Relaxed surfaces of Si4Sr3Li5 (P-6)

Miller indices refer to the conventional cell with roughly a = 8.5 Å, c = 4.5 Å. A slab's termination, or an adsorbate's site, needn't be the most stable one. Unless it was free, the lattice is the bulk crystal's, which may come from another functional.

A (10-10) slab (10 Li, 8 Si and 6 Sr atoms, net moment 0.2 μB), relaxed in r2SCAN+rVV10 with the first 9 atoms held:
24
Lattice="4.5517 0 0 0 8.5087 0 0 0 28.7948" pbc="T T F"
Sr 2.276 2.718 11.993
Si 0 5.136 12.54
Li 0 0 12.739
Li 2.276 5.249 13.726
Li 2.276 2.484 15.069
Li 0 4.254 15.196
Sr 2.276 7.796 15.467
Si 0 1.514 15.76
Li 2.276 5.03 16.792
Li 2.276 6.687 7.371
Sr 2.276 3.454 8.082
Li 0 8.407 8.195
Si 0 5.735 8.405
Li 2.276 0.771 9.451
Si 0 1.861 9.944
Si 0 4.253 10.287
Sr 2.276 6.466 10.686
Si 0 6.105 17.376
Si 0 0 17.676
Sr 2.276 2.215 18.006
Sr 2.276 7.143 19.529
Li 0 4.077 19.639
Si 0 1.021 19.856
Li 2.276 1.741 21.101

A (21-30) slab (20 Li, 16 Si and 12 Sr atoms, net moment 0.6 μB), relaxed in r2SCAN+rVV10 with the first 25 atoms held:
48
Lattice="4.5517 0 0 0 22.5119 0 0 0 29.9369" pbc="T T F"
Li 0 8.04 12.484
Sr 2.276 22.293 12.459
Si 0 20.093 12.911
Si 0 15.247 12.974
Li 2.276 16.433 13.086
Li 2.276 2.757 13.27
Si 0 12.864 13.413
Sr 2.276 10.583 13.7
Li 2.276 19.402 13.882
Sr 2.276 5.715 14.079
Li 0 17.688 14.341
Si 0 3.252 14.354
Sr 2.276 14.253 15.244
Li 0 0 15.269
Si 0 12.053 15.696
Si 0 7.207 15.759
Li 2.276 8.393 15.871
Li 2.276 17.229 16.055
Si 0 4.824 16.198
Sr 2.276 2.543 16.485
Li 2.276 11.362 16.667
Sr 2.276 20.187 16.864
Li 0 9.648 17.126
Si 0 17.724 17.139
Sr 2.276 6.213 18.029
Li 2.276 18.043 7.982
Sr 2.276 21.473 8.477
Si 0 19.153 8.903
Li 2.276 1.989 9.937
Li 0 16.408 10.066
Si 0 0.655 10.154
Li 2.276 10.199 10.6
Si 0 20.836 10.639
Sr 2.276 18.648 11.045
Sr 2.276 13.595 11.203
Si 0 11.262 11.592
Li 0 2.867 11.725
Li 0 13.589 17.881
Si 0 3.983 18.44
Si 0 21.638 18.542
Li 2.276 0.319 18.659
Si 0 19.247 18.985
Sr 2.276 16.907 19.334
Li 0 1.545 19.519
Li 2.276 3.405 19.723
Sr 2.276 20.7 20.808
Si 0 18.43 21.218
Li 2.276 17.892 22.447

A (12-30) slab (20 Li, 16 Si and 12 Sr atoms, net moment 0.6 μB), relaxed in r2SCAN+rVV10 with the first 24 atoms held:
48
Lattice="4.5517 0 0 0 22.5119 0 0 0 29.6326" pbc="T T F"
Si 0 16.174 12.42
Si 0 1.608 12.783
Sr 2.276 9.689 13.27
Li 2.276 6.642 13.617
Li 2.276 15.893 13.577
Li 0 19.296 13.712
Li 2.276 12.841 13.941
Sr 2.276 22.109 13.897
Sr 2.276 3.578 13.968
Si 0 11.698 14.276
Si 0 7.504 14.439
Li 0 14.472 14.64
Si 0 1.702 15.205
Si 0 9.648 15.569
Sr 2.276 17.729 16.055
Li 2.276 1.421 16.362
Li 2.276 14.682 16.402
Li 0 4.824 16.497
Sr 2.276 7.637 16.682
Li 2.276 20.881 16.726
Sr 2.276 11.618 16.754
Si 0 19.738 17.061
Si 0 15.544 17.224
Li 0 0 17.425
Sr 2.276 15.688 7.767
Li 2.276 19.069 7.943
Si 0 17.89 8.639
Li 2.276 12.333 8.653
Si 0 13.722 9.066
Li 0 20.518 9.373
Si 0 15.941 10.019
Sr 2.276 1.595 10.46
Li 2.276 21.102 10.84
Li 2.276 4.866 10.859
Sr 2.276 17.982 11.035
Li 0 11.665 11.088
Sr 2.276 14.096 11.242
Si 0 3.64 11.523
Si 0 21.972 11.646
Li 0 6.248 12.144
Si 0 9.732 17.964
Si 0 17.666 18.363
Li 0 12.249 19.198
Li 2.276 9.782 19.355
Sr 2.276 19.694 19.512
Sr 2.276 15.64 19.565
Si 0 17.738 20.742
Li 2.276 17.71 22.086
